Relaxed structures from a DFT study of an adatom of Li on free-standing monolayer 2H-MoSe2

They can include metastable forms and reference structures, such as a clean host or a free molecule. Learned potentials proposed many of the starting structures, and made any amorphous part.

A slab (LiMo36Se72, net moment 1 μB), relaxed in HSE06:
109
Lattice="19.6876 0 0 -9.8438 17.05 0 0 0 19" pbc="T T F"
Se -1.633 4.782 7.037
Se 4.886 16.073 7.037
Se 0.01 1.896 7.092
Se 3.282 1.902 7.066
Se 6.565 1.896 7.053
Se 9.848 1.894 7.052
Se 13.137 1.891 7.064
Se 16.443 1.874 7.117
Se 1.643 4.746 7.069
Se 4.923 4.738 7.057
Se 8.207 4.736 7.051
Se 11.492 4.732 7.057
Se 14.775 4.727 7.064
Se -3.283 7.585 7.059
Se 0.003 7.593 7.056
Se 3.282 7.581 7.055
Se 6.565 7.577 7.053
Se 9.846 7.575 7.051
Se 13.128 7.575 7.052
Se -4.924 10.422 7.05
Se -1.644 10.425 7.051
Se 1.636 10.422 7.051
Se 4.92 10.417 7.055
Se 8.202 10.418 7.057
Se 11.484 10.417 7.053
Se -6.565 13.26 7.056
Se -3.285 13.264 7.051
Se -0.006 13.262 7.051
Se 3.27 13.251 7.056
Se 6.555 13.255 7.069
Se 9.838 13.258 7.066
Se -8.196 16.099 7.059
Se -4.923 16.106 7.056
Se -1.644 16.103 7.05
Se 1.633 16.101 7.059
Se 8.207 16.094 7.092
Mo 6.565 0.001 8.703
Mo 9.836 0 8.703
Mo 4.931 2.844 8.708
Mo 8.208 2.842 8.702
Mo 11.486 2.836 8.707
Mo 14.754 2.849 8.721
Mo 1.663 2.861 8.725
Mo -1.595 2.958 8.724
Mo -3.275 5.695 8.714
Mo -0.001 5.712 8.715
Mo 3.287 5.693 8.71
Mo 6.567 5.683 8.703
Mo 9.847 5.682 8.702
Mo 13.131 5.685 8.707
Mo -4.926 8.532 8.703
Mo -1.641 8.537 8.706
Mo 1.642 8.536 8.706
Mo 4.924 8.524 8.704
Mo 8.206 8.521 8.703
Mo 11.486 8.521 8.702
Mo -6.562 11.364 8.703
Mo -3.285 11.37 8.701
Mo -0.005 11.37 8.702
Mo 3.273 11.36 8.706
Mo 6.557 11.357 8.71
Mo 9.846 11.358 8.708
Mo -8.198 14.205 8.713
Mo -4.922 14.209 8.704
Mo -1.645 14.21 8.701
Mo 1.63 14.202 8.706
Mo 4.897 14.195 8.715
Mo 8.198 14.18 8.725
Mo -9.805 17.028 8.725
Mo -6.557 17.048 8.713
Mo 3.274 17.039 8.714
Mo 6.483 16.952 8.723
Se 16.42 1.887 10.33
Se 0.029 1.905 10.364
Se 3.303 1.898 10.363
Se 6.572 1.895 10.354
Se 9.842 1.893 10.354
Se 13.117 1.89 10.361
Se 4.93 4.741 10.356
Se 8.208 4.736 10.352
Se 11.486 4.735 10.353
Se 14.765 4.745 10.362
Se -1.635 4.801 10.4
Se 1.651 4.763 10.364
Se -3.286 7.595 10.355
Se 0.004 7.604 10.36
Se 3.285 7.587 10.356
Se 6.566 7.576 10.353
Se 9.847 7.574 10.352
Se 13.126 7.58 10.354
Se -4.923 10.423 10.354
Se -1.645 10.429 10.354
Se 1.633 10.424 10.357
Se 4.916 10.412 10.356
Se 8.204 10.41 10.356
Se 11.488 10.411 10.354
Se 3.261 13.245 10.36
Se 6.544 13.239 10.363
Se 9.851 13.241 10.363
Se -6.557 13.254 10.356
Se -3.283 13.262 10.353
Se -0.01 13.261 10.354
Se -8.177 16.088 10.373
Se -4.913 16.101 10.356
Se -1.644 16.102 10.354
Se 1.624 16.098 10.355
Se 4.868 16.065 10.4
Se 8.209 16.073 10.363
Li 18.015 0.966 11.963

A slab (LiMo36Se72, charge -1), relaxed in r2SCAN+rVV10:
109
Lattice="19.822 0 0 -9.911 17.1663 0 0 0 19" pbc="T T F"
Se 0.003 1.905 7.15
Se 3.313 1.91 7.115
Se 6.612 1.909 7.111
Se 9.914 1.908 7.103
Se 13.215 1.909 7.111
Se 16.514 1.91 7.115
Se -1.652 4.765 7.118
Se 1.657 4.766 7.118
Se 4.962 4.768 7.111
Se 8.263 4.767 7.105
Se 11.565 4.767 7.105
Se 14.866 4.767 7.111
Se -3.302 7.629 7.105
Se 0.003 7.627 7.105
Se 3.307 7.629 7.105
Se 6.612 7.627 7.103
Se 9.914 7.627 7.105
Se 13.216 7.627 7.103
Se -4.952 10.488 7.106
Se -1.65 10.489 7.104
Se 1.655 10.489 7.104
Se 4.957 10.488 7.106
Se 8.263 10.485 7.112
Se 11.564 10.486 7.112
Se -6.608 13.348 7.118
Se 6.613 13.348 7.118
Se 9.913 13.342 7.115
Se -3.302 13.351 7.106
Se 0.002 13.35 7.104
Se 3.307 13.35 7.106
Se -4.953 16.215 7.118
Se -1.648 16.211 7.106
Se 1.653 16.211 7.106
Se 4.958 16.214 7.118
Se -8.258 16.211 7.151
Se 8.263 16.211 7.151
Mo 0.003 0 8.803
Mo 3.326 0.023 8.78
Mo 6.618 0 8.763
Mo 9.913 0.004 8.758
Mo 13.209 0 8.763
Mo 16.5 0.023 8.78
Mo 1.686 2.866 8.78
Mo 4.961 2.861 8.77
Mo 8.269 2.861 8.76
Mo 11.559 2.861 8.76
Mo 14.866 2.861 8.77
Mo 18.141 2.865 8.78
Mo -3.306 5.727 8.763
Mo 0.003 5.729 8.767
Mo 3.312 5.728 8.763
Mo 6.615 5.726 8.76
Mo 9.914 5.721 8.759
Mo 13.213 5.726 8.76
Mo -1.646 8.582 8.759
Mo 1.651 8.582 8.759
Mo 4.962 8.579 8.759
Mo 8.26 8.575 8.76
Mo 11.568 8.575 8.76
Mo 14.865 8.579 8.759
Mo -6.602 11.435 8.764
Mo -3.299 11.445 8.759
Mo 0.002 11.443 8.757
Mo 3.304 11.445 8.759
Mo 6.607 11.435 8.764
Mo 9.913 11.439 8.771
Mo -4.946 14.3 8.767
Mo -1.65 14.301 8.759
Mo 1.655 14.301 8.759
Mo 4.951 14.299 8.767
Mo 8.272 14.273 8.78
Mo 11.555 14.273 8.78
Se 3.329 1.919 10.439
Se 6.622 1.909 10.417
Se 9.914 1.907 10.416
Se 13.205 1.908 10.417
Se 16.499 1.919 10.439
Se 0.003 1.962 10.428
Se -1.659 4.786 10.42
Se 1.664 4.787 10.42
Se 4.966 4.777 10.417
Se 8.264 4.768 10.414
Se 11.563 4.768 10.414
Se 14.861 4.776 10.417
Se -3.302 7.635 10.414
Se 0.003 7.636 10.417
Se 3.308 7.635 10.414
Se 6.61 7.628 10.416
Se 9.914 7.625 10.414
Se 13.217 7.628 10.416
Se -4.948 10.484 10.414
Se -1.648 10.49 10.412
Se 1.653 10.49 10.412
Se 4.953 10.484 10.414
Se 8.258 10.477 10.417
Se 11.57 10.477 10.417
Se -6.593 13.332 10.421
Se -3.294 13.346 10.417
Se 0.002 13.349 10.412
Se 3.299 13.346 10.417
Se 6.598 13.332 10.421
Se 9.913 13.324 10.439
Se -8.21 16.184 10.427
Se -4.932 16.21 10.42
Se -1.643 16.209 10.414
Se 1.648 16.209 10.414
Se 4.937 16.21 10.42
Se 8.215 16.183 10.427
Li 0.002 -0.001 11.898

A slab (LiMo36Se72, charge -1, net moment 2 μB), relaxed in r2SCAN+rVV10:
109
Lattice="19.822 0 0 -9.911 17.1663 0 0 0 19" pbc="T T F"
Se 0.006 1.909 7.116
Se 3.309 1.909 7.086
Se 6.609 1.907 7.076
Se 9.909 1.907 7.076
Se 13.209 1.909 7.086
Se 16.514 1.91 7.117
Se -1.652 4.772 7.09
Se 1.657 4.773 7.085
Se 4.958 4.77 7.075
Se 8.259 4.769 7.073
Se 11.56 4.769 7.076
Se 14.862 4.773 7.085
Se -3.304 7.63 7.081
Se 0.001 7.63 7.081
Se 3.304 7.631 7.076
Se 6.608 7.629 7.073
Se 9.91 7.629 7.072
Se 13.214 7.63 7.077
Se -4.955 10.491 7.074
Se -1.652 10.491 7.075
Se 1.651 10.491 7.074
Se 4.955 10.489 7.076
Se 8.259 10.487 7.076
Se 11.564 10.489 7.076
Se 6.606 13.345 7.086
Se 9.912 13.345 7.087
Se -6.607 13.35 7.081
Se -3.303 13.351 7.076
Se 0 13.351 7.075
Se 3.303 13.35 7.081
Se -8.256 16.21 7.09
Se -4.954 16.212 7.081
Se -1.652 16.211 7.074
Se 1.651 16.212 7.081
Se 4.952 16.21 7.09
Se 8.26 16.205 7.115
Mo 1.681 2.88 8.747
Mo 4.965 2.866 8.733
Mo 8.259 2.864 8.728
Mo 11.554 2.866 8.733
Mo 14.836 2.88 8.747
Mo -3.306 5.727 8.741
Mo 0.002 5.727 8.741
Mo 3.312 5.726 8.734
Mo 6.609 5.722 8.728
Mo 9.91 5.722 8.728
Mo 13.206 5.726 8.734
Mo -4.956 8.589 8.731
Mo -1.652 8.588 8.732
Mo 1.653 8.589 8.731
Mo 4.958 8.582 8.728
Mo 8.259 8.581 8.728
Mo 11.56 8.582 8.728
Mo -6.604 11.44 8.731
Mo -3.304 11.443 8.729
Mo 0 11.443 8.729
Mo 3.3 11.44 8.731
Mo 6.608 11.434 8.734
Mo 9.911 11.433 8.734
Mo -8.254 14.301 8.741
Mo -4.952 14.303 8.732
Mo -1.651 14.306 8.729
Mo 1.648 14.303 8.732
Mo 4.951 14.301 8.741
Mo 8.258 14.272 8.748
Mo -6.601 17.163 8.741
Mo -3.299 17.164 8.731
Mo -0.005 17.163 8.731
Mo 3.298 17.164 8.741
Mo -1.65 2.891 8.755
Mo -9.887 17.15 8.755
Mo 6.584 17.148 8.755
Se 0.034 1.925 10.392
Se 3.329 1.909 10.392
Se 6.615 1.907 10.384
Se 9.904 1.907 10.384
Se 13.189 1.909 10.393
Se 16.485 1.926 10.391
Se -1.652 4.794 10.402
Se 1.667 4.79 10.394
Se 4.964 4.773 10.387
Se 8.259 4.77 10.382
Se 11.554 4.773 10.386
Se 14.852 4.789 10.394
Se -3.306 7.64 10.387
Se 0.003 7.64 10.387
Se 3.307 7.635 10.384
Se 6.609 7.628 10.382
Se 9.91 7.628 10.382
Se 13.211 7.635 10.384
Se -4.954 10.492 10.386
Se -1.652 10.494 10.385
Se 1.65 10.491 10.386
Se 4.952 10.484 10.384
Se 8.259 10.48 10.387
Se 11.566 10.484 10.385
Se -6.599 13.344 10.387
Se -3.3 13.349 10.384
Se -0.003 13.349 10.385
Se 3.296 13.344 10.387
Se 6.596 13.328 10.394
Se 9.922 13.328 10.392
Se -8.237 16.2 10.402
Se -4.945 16.209 10.388
Se -1.652 16.21 10.385
Se 1.642 16.209 10.387
Se 4.934 16.2 10.401
Se 8.26 16.173 10.395
Li 18.168 0.957 11.928

A slab (LiMo36Se72, charge -2, net moment 1 μB), relaxed in r2SCAN+rVV10:
109
Lattice="19.822 0 0 -9.911 17.1663 0 0 0 19" pbc="T T F"
Se 6.606 1.908 7.136
Se 9.915 1.906 7.133
Se 13.227 1.907 7.137
Se 0.005 1.955 7.13
Se -1.651 4.777 7.15
Se 1.66 4.778 7.149
Se 4.958 4.766 7.14
Se 8.263 4.763 7.135
Se 11.568 4.763 7.136
Se 14.874 4.765 7.141
Se -3.299 7.635 7.128
Se 0.004 7.635 7.136
Se 3.308 7.634 7.128
Se 6.611 7.625 7.133
Se 9.915 7.623 7.13
Se 13.221 7.625 7.134
Se -4.949 10.487 7.134
Se -1.647 10.493 7.133
Se 1.655 10.493 7.133
Se 4.958 10.487 7.134
Se 8.261 10.479 7.139
Se 11.57 10.479 7.139
Se -6.597 13.337 7.127
Se 6.605 13.338 7.127
Se 9.915 13.323 7.143
Se -3.303 13.355 7.137
Se 0.004 13.354 7.128
Se 3.312 13.356 7.138
Se -4.967 16.214 7.149
Se -1.653 16.213 7.136
Se 1.66 16.214 7.136
Se 4.975 16.215 7.148
Se 3.298 1.914 7.154
Se 16.534 1.912 7.154
Se -8.293 16.203 7.206
Se 8.298 16.2 7.202
Mo 3.317 0.023 8.809
Mo 6.611 0.01 8.792
Mo 9.915 0.003 8.786
Mo 13.22 0.007 8.792
Mo 16.516 0.018 8.809
Mo -0.003 0.14 8.835
Mo -1.638 2.875 8.813
Mo 1.648 2.877 8.813
Mo 4.965 2.861 8.8
Mo 8.26 2.854 8.788
Mo 11.571 2.853 8.788
Mo 14.869 2.859 8.8
Mo -3.305 5.745 8.792
Mo 0.004 5.739 8.797
Mo 3.313 5.743 8.792
Mo 6.613 5.723 8.788
Mo 9.914 5.723 8.786
Mo 13.219 5.722 8.788
Mo -4.944 8.579 8.786
Mo -1.653 8.585 8.787
Mo 1.662 8.584 8.787
Mo 4.955 8.577 8.786
Mo 8.266 8.569 8.787
Mo 11.564 8.569 8.787
Mo -6.594 11.442 8.791
Mo -3.297 11.447 8.786
Mo 3.307 11.446 8.786
Mo 6.602 11.443 8.791
Mo 9.916 11.422 8.797
Mo 0.003 11.454 8.784
Mo 8.251 14.213 8.807
Mo 11.579 14.211 8.806
Mo -4.963 14.29 8.795
Mo -1.643 14.3 8.786
Mo 1.65 14.301 8.786
Mo 4.972 14.293 8.795
Se 6.617 1.908 10.449
Se 9.915 1.905 10.44
Se 13.215 1.906 10.448
Se -1.659 4.802 10.45
Se 4.964 4.776 10.445
Se 8.265 4.765 10.439
Se 11.566 4.765 10.438
Se 14.868 4.775 10.444
Se -3.301 7.642 10.447
Se 0.004 7.646 10.444
Se 3.31 7.641 10.446
Se 6.61 7.626 10.44
Se 9.915 7.622 10.443
Se 13.221 7.627 10.439
Se -4.944 10.484 10.44
Se -1.646 10.495 10.438
Se 1.654 10.495 10.437
Se 4.953 10.483 10.44
Se 8.256 10.47 10.443
Se 11.575 10.47 10.443
Se -3.295 13.351 10.441
Se 0.004 13.352 10.442
Se 3.304 13.351 10.439
Se -8.237 16.171 10.434
Se -4.944 16.209 10.446
Se -1.647 16.211 10.439
Se 1.654 16.211 10.439
Se 4.952 16.209 10.447
Se 8.242 16.168 10.438
Se 3.315 1.921 10.462
Se 16.517 1.919 10.462
Se 0.005 2.023 10.521
Se 1.668 4.803 10.45
Se -6.582 13.32 10.467
Se 6.59 13.321 10.467
Se 9.915 13.304 10.463
Li 0.004 0.002 11.873

A slab (LiMo36Se72, charge -2, net moment 3 μB), relaxed in r2SCAN+rVV10:
109
Lattice="19.822 0 0 -9.911 17.1663 0 0 0 19" pbc="T T F"
Se 3.311 1.908 7.132
Se 6.609 1.905 7.122
Se 9.909 1.905 7.122
Se 13.208 1.907 7.132
Se -1.652 4.741 7.145
Se 1.652 4.789 7.109
Se 4.954 4.775 7.123
Se 8.259 4.771 7.116
Se 11.564 4.775 7.123
Se 14.865 4.79 7.109
Se -3.3 7.624 7.132
Se -0.005 7.624 7.132
Se 3.302 7.637 7.123
Se 6.605 7.633 7.12
Se 9.912 7.633 7.12
Se 13.216 7.637 7.123
Se -4.954 10.493 7.123
Se -1.652 10.491 7.119
Se 1.649 10.493 7.123
Se 4.953 10.496 7.12
Se 8.259 10.492 7.123
Se 11.565 10.496 7.12
Se -3.304 13.35 7.124
Se -0.001 13.35 7.124
Se 6.613 13.349 7.14
Se 9.904 13.35 7.14
Se -6.609 13.357 7.128
Se 3.304 13.356 7.128
Se -4.951 16.209 7.118
Se -1.652 16.209 7.121
Se 1.647 16.209 7.119
Se 8.258 16.171 7.068
Se 0.022 1.873 7.188
Se 16.496 1.873 7.188
Se -8.264 16.22 7.154
Se 4.959 16.218 7.153
Mo 3.34 -0.001 8.788
Mo -1.652 2.859 8.808
Mo 1.709 2.936 8.791
Mo 4.966 2.87 8.778
Mo 8.259 2.869 8.773
Mo 11.552 2.869 8.778
Mo 14.809 2.936 8.79
Mo 0.009 5.715 8.789
Mo 3.294 5.732 8.78
Mo 6.612 5.724 8.773
Mo 9.906 5.724 8.773
Mo 13.223 5.732 8.78
Mo 16.508 5.715 8.79
Mo -4.955 8.589 8.779
Mo -1.652 8.596 8.781
Mo 1.651 8.589 8.778
Mo 4.954 8.594 8.775
Mo 8.259 8.585 8.775
Mo 11.563 8.594 8.775
Mo -6.608 11.442 8.779
Mo -3.298 11.441 8.778
Mo -0.007 11.441 8.778
Mo 3.303 11.442 8.779
Mo 6.602 11.43 8.782
Mo 9.915 11.43 8.782
Mo -4.949 14.312 8.781
Mo -1.652 14.304 8.777
Mo 1.644 14.311 8.781
Mo 4.953 14.295 8.789
Mo 8.258 14.327 8.799
Mo 11.565 14.295 8.789
Mo 6.688 17.061 8.808
Mo 9.826 17.061 8.808
Mo -3.305 17.155 8.777
Mo 0 17.155 8.777
Mo 3.267 17.164 8.788
Se 0.062 1.893 10.423
Se 3.332 1.913 10.437
Se 6.614 1.907 10.428
Se 9.904 1.907 10.428
Se 13.187 1.912 10.436
Se 16.455 1.893 10.424
Se -1.652 4.766 10.448
Se 4.961 4.778 10.429
Se 8.259 4.771 10.429
Se 11.557 4.778 10.429
Se -3.303 7.634 10.433
Se -0.002 7.634 10.433
Se 3.306 7.641 10.431
Se 6.606 7.631 10.427
Se 9.911 7.631 10.427
Se 13.212 7.641 10.431
Se -4.953 10.494 10.433
Se -1.652 10.495 10.438
Se 1.648 10.493 10.433
Se 4.95 10.489 10.436
Se 8.259 10.484 10.435
Se 11.567 10.49 10.436
Se -6.601 13.349 10.437
Se -3.301 13.349 10.433
Se -0.004 13.348 10.433
Se 3.296 13.349 10.437
Se 6.599 13.329 10.441
Se 9.918 13.33 10.441
Se -8.243 16.206 10.438
Se -4.941 16.207 10.445
Se -1.652 16.21 10.433
Se 1.636 16.206 10.444
Se 4.937 16.205 10.439
Se 1.664 4.805 10.465
Se 14.854 4.806 10.465
Se 8.258 16.14 10.561
Li 18.17 1.049 11.932

A slab (LiMo36Se72, charge -1, net moment 2 μB), relaxed in HSE06:
109
Lattice="19.6876 0 0 -9.8438 17.05 0 0 0 19" pbc="T T F"
Se 9.845 1.897 7.143
Se 0.001 1.958 7.142
Se 4.922 4.736 7.149
Se 8.204 4.738 7.142
Se 11.486 4.738 7.142
Se 14.768 4.736 7.149
Se -3.277 7.579 7.138
Se 0.001 7.579 7.142
Se 3.279 7.579 7.138
Se 6.562 7.58 7.14
Se 9.845 7.587 7.143
Se 13.127 7.58 7.14
Se -4.907 10.409 7.141
Se -1.634 10.416 7.136
Se 1.636 10.415 7.136
Se 4.908 10.409 7.141
Se 8.201 10.431 7.149
Se 11.489 10.431 7.149
Se -6.502 13.227 7.103
Se 6.504 13.227 7.103
Se -3.266 13.257 7.145
Se 0.001 13.258 7.137
Se 3.268 13.257 7.144
Se -1.641 16.103 7.144
Se 1.643 16.103 7.144
Se 3.272 1.895 7.168
Se 6.555 1.894 7.153
Se 13.134 1.894 7.153
Se 16.417 1.895 7.167
Se -1.644 4.748 7.158
Se 1.646 4.748 7.158
Se 9.845 13.294 7.196
Se -8.238 16.091 7.228
Se -4.931 16.1 7.162
Se 4.933 16.1 7.162
Se 8.239 16.092 7.228
Mo 3.298 0.016 8.82
Mo 9.845 0.001 8.792
Mo 16.392 0.016 8.82
Mo 0.001 0.163 8.846
Mo 4.921 2.849 8.807
Mo 8.204 2.845 8.793
Mo 11.485 2.845 8.793
Mo 14.769 2.85 8.807
Mo -1.642 2.872 8.822
Mo 1.643 2.872 8.822
Mo -3.286 5.7 8.797
Mo 0.001 5.7 8.803
Mo 3.288 5.7 8.798
Mo 6.565 5.686 8.792
Mo 9.845 5.687 8.789
Mo 13.124 5.686 8.792
Mo -4.912 8.519 8.789
Mo -1.637 8.527 8.791
Mo 1.639 8.527 8.791
Mo 4.914 8.519 8.789
Mo 8.198 8.528 8.79
Mo 11.492 8.528 8.79
Mo -6.529 11.363 8.796
Mo -3.265 11.357 8.791
Mo 0.001 11.363 8.788
Mo 3.267 11.357 8.79
Mo 6.531 11.363 8.796
Mo 9.845 11.359 8.8
Mo -8.061 14.112 8.812
Mo 8.063 14.113 8.812
Mo -4.904 14.183 8.802
Mo -1.629 14.205 8.791
Mo 1.631 14.205 8.791
Mo 4.906 14.183 8.802
Mo -3.276 17.046 8.799
Mo 3.277 17.046 8.799
Se 6.569 1.895 10.445
Se 9.845 1.896 10.441
Se 13.121 1.895 10.445
Se 4.929 4.748 10.447
Se 8.207 4.741 10.44
Se 11.483 4.741 10.44
Se 14.761 4.749 10.448
Se -3.279 7.588 10.445
Se 0.001 7.592 10.447
Se 3.281 7.588 10.445
Se 6.562 7.582 10.439
Se 9.845 7.585 10.435
Se 13.127 7.582 10.439
Se -4.902 10.404 10.442
Se -1.632 10.417 10.442
Se 1.634 10.417 10.442
Se 4.904 10.405 10.441
Se 8.197 10.421 10.44
Se 11.492 10.421 10.44
Se -3.257 13.25 10.444
Se 0.001 13.255 10.442
Se 3.259 13.25 10.443
Se 9.845 13.271 10.418
Se -8.187 16.06 10.43
Se -1.634 16.1 10.443
Se 1.636 16.1 10.443
Se 8.189 16.06 10.43
Se 3.292 1.905 10.466
Se 16.397 1.905 10.466
Se 0.001 2.024 10.527
Se -1.653 4.776 10.454
Se 1.655 4.776 10.455
Se -6.486 13.209 10.503
Se 6.488 13.209 10.503
Se -4.906 16.093 10.45
Se 4.908 16.093 10.45
Li 0.002 0 11.897

A slab (LiMo36Se72, net moment 1 μB), relaxed in HSE06:
109
Lattice="19.6876 0 0 -9.8438 17.05 0 0 0 19" pbc="T T F"
Se 3.277 1.905 7.117
Se 6.559 1.897 7.102
Se 9.847 1.895 7.094
Se 13.135 1.893 7.102
Se 16.419 1.892 7.116
Se 0.005 1.951 7.103
Se -1.645 4.748 7.109
Se 4.922 4.738 7.1
Se 8.204 4.734 7.094
Se 11.487 4.733 7.093
Se 14.769 4.734 7.099
Se 1.646 4.753 7.107
Se -3.283 7.584 7.092
Se -0.003 7.584 7.095
Se 3.278 7.584 7.092
Se 6.56 7.574 7.093
Se 9.844 7.573 7.093
Se 13.126 7.573 7.093
Se -4.922 10.419 7.092
Se -1.643 10.424 7.091
Se 1.636 10.423 7.091
Se 4.912 10.412 7.092
Se 8.195 10.41 7.101
Se 11.484 10.412 7.1
Se 6.542 13.237 7.082
Se 9.849 13.238 7.111
Se -6.562 13.255 7.1
Se -3.287 13.266 7.098
Se -0.002 13.265 7.091
Se 3.281 13.263 7.099
Se -4.932 16.111 7.108
Se -1.641 16.106 7.095
Se 1.646 16.104 7.094
Se 4.941 16.104 7.109
Se -8.221 16.102 7.154
Se 8.25 16.086 7.171
Mo 6.567 0.001 8.75
Mo 9.847 0.001 8.743
Mo 8.207 2.842 8.745
Mo 11.487 2.841 8.745
Mo -3.288 5.699 8.75
Mo 6.565 5.683 8.745
Mo 9.846 5.68 8.743
Mo 13.126 5.681 8.745
Mo -4.922 8.526 8.743
Mo -1.643 8.532 8.744
Mo 1.638 8.532 8.744
Mo 4.916 8.523 8.744
Mo 8.2 8.515 8.745
Mo 11.486 8.515 8.744
Mo -6.554 11.36 8.749
Mo -3.282 11.367 8.743
Mo -0.003 11.371 8.742
Mo 3.275 11.363 8.744
Mo 6.54 11.353 8.75
Mo -1.64 14.211 8.744
Mo 1.636 14.21 8.744
Mo 3.285 17.046 8.75
Mo 3.296 0.021 8.77
Mo 16.401 0.011 8.77
Mo 0.028 0.132 8.791
Mo 14.772 2.845 8.757
Mo -1.646 2.867 8.772
Mo 1.651 2.876 8.772
Mo 4.924 2.85 8.758
Mo 0 5.7 8.755
Mo 3.287 5.701 8.75
Mo 9.84 11.343 8.755
Mo 8.166 14.101 8.766
Mo -4.925 14.208 8.754
Mo 4.924 14.201 8.754
Mo 11.491 14.15 8.768
Se 3.295 1.914 10.417
Se 6.572 1.897 10.399
Se 9.847 1.894 10.394
Se 13.123 1.893 10.398
Se 16.4 1.901 10.416
Se 4.928 4.749 10.401
Se 8.207 4.736 10.394
Se 11.485 4.734 10.394
Se 14.763 4.744 10.401
Se -1.653 4.774 10.406
Se 1.653 4.779 10.409
Se -3.285 7.591 10.397
Se -0.003 7.596 10.399
Se 3.279 7.591 10.399
Se 6.56 7.575 10.394
Se 9.844 7.571 10.394
Se 13.127 7.574 10.394
Se -4.916 10.414 10.396
Se -1.642 10.426 10.393
Se 1.634 10.424 10.394
Se 4.907 10.408 10.398
Se 8.19 10.4 10.397
Se 11.49 10.402 10.397
Se -6.545 13.237 10.412
Se 6.525 13.221 10.43
Se 9.846 13.216 10.415
Se -3.277 13.261 10.395
Se -0.002 13.263 10.394
Se 3.272 13.258 10.394
Se -8.173 16.074 10.404
Se -4.907 16.104 10.405
Se -1.634 16.103 10.395
Se 1.64 16.101 10.395
Se 4.917 16.098 10.405
Se 8.203 16.06 10.386
Se 0.004 2.008 10.461
Li 19.68 0.008 11.918

A slab (LiMo36Se72, charge +1), relaxed in rev-vdW-DF2:
109
Lattice="19.8217 0 0 -9.9108 17.1661 0 0 0 19" pbc="T T F"
Se 3.307 1.908 7.025
Se 6.608 1.91 7.012
Se 9.912 1.909 7.006
Se 13.216 1.91 7.012
Se 16.517 1.909 7.026
Se -1.655 4.763 7.02
Se 1.655 4.762 7.02
Se 4.958 4.766 7.012
Se 8.26 4.768 7.004
Se 11.563 4.769 7.005
Se 14.864 4.767 7.012
Se -3.305 7.628 7.007
Se 0 7.624 7.01
Se 3.305 7.627 7.006
Se 6.609 7.628 7.005
Se 9.911 7.628 7.005
Se 13.213 7.629 7.005
Se -4.958 10.49 7.007
Se -1.653 10.49 7.005
Se 1.653 10.49 7.005
Se 4.958 10.49 7.007
Se 8.262 10.489 7.012
Se 11.56 10.489 7.012
Se 9.912 13.348 7.026
Se -6.613 13.351 7.021
Se -3.308 13.355 7.011
Se 0.001 13.353 7.005
Se 3.309 13.355 7.01
Se 6.614 13.351 7.02
Se -4.959 16.218 7.021
Se -1.652 16.215 7.007
Se 1.654 16.215 7.007
Se 4.961 16.218 7.021
Se 0.001 1.903 7.05
Se -8.262 16.214 7.051
Se 8.264 16.214 7.051
Mo 0 -0.001 8.726
Mo 3.316 0.012 8.707
Mo 6.613 0.003 8.687
Mo 9.912 0.002 8.679
Mo 13.211 0.003 8.687
Mo 16.508 0.012 8.707
Mo 1.669 2.865 8.706
Mo 4.962 2.864 8.693
Mo 8.262 2.863 8.681
Mo 11.561 2.864 8.681
Mo 14.862 2.865 8.694
Mo 18.155 2.866 8.707
Mo 0 5.719 8.69
Mo 3.309 5.725 8.686
Mo 6.611 5.722 8.681
Mo 9.911 5.721 8.678
Mo 13.211 5.723 8.681
Mo 16.514 5.725 8.686
Mo -1.653 8.582 8.68
Mo 1.654 8.582 8.679
Mo 4.958 8.582 8.679
Mo 8.26 8.579 8.681
Mo 11.561 8.579 8.681
Mo 14.864 8.582 8.679
Mo -3.305 11.444 8.68
Mo 0 11.444 8.677
Mo 3.305 11.443 8.68
Mo 6.608 11.438 8.686
Mo 9.911 11.436 8.693
Mo 13.214 11.438 8.686
Mo -4.958 14.306 8.691
Mo -1.651 14.307 8.68
Mo 1.653 14.307 8.68
Mo 4.959 14.306 8.69
Mo 8.264 14.289 8.707
Mo 11.559 14.288 8.707
Se 0.001 1.95 10.376
Se 3.325 1.919 10.378
Se 6.62 1.911 10.36
Se 9.912 1.909 10.354
Se 13.203 1.911 10.36
Se 16.499 1.92 10.378
Se -1.661 4.787 10.366
Se 1.662 4.787 10.366
Se 4.965 4.777 10.36
Se 8.263 4.77 10.354
Se 11.56 4.77 10.354
Se 14.858 4.778 10.36
Se -3.306 7.636 10.355
Se 0 7.635 10.355
Se 3.307 7.635 10.355
Se 6.609 7.628 10.354
Se 9.911 7.625 10.354
Se 13.213 7.629 10.354
Se -4.952 10.485 10.355
Se -1.651 10.491 10.351
Se 1.651 10.491 10.351
Se 4.952 10.485 10.355
Se 8.256 10.477 10.36
Se 11.566 10.478 10.36
Se -6.596 13.333 10.367
Se -3.299 13.349 10.355
Se 3.3 13.349 10.355
Se 6.597 13.333 10.366
Se 9.912 13.327 10.378
Se 0.001 13.351 10.351
Se -8.222 16.19 10.376
Se -4.934 16.212 10.366
Se -1.645 16.212 10.355
Se 1.646 16.212 10.355
Se 4.936 16.212 10.366
Se 8.223 16.19 10.377
Li 0.001 -0.001 11.996
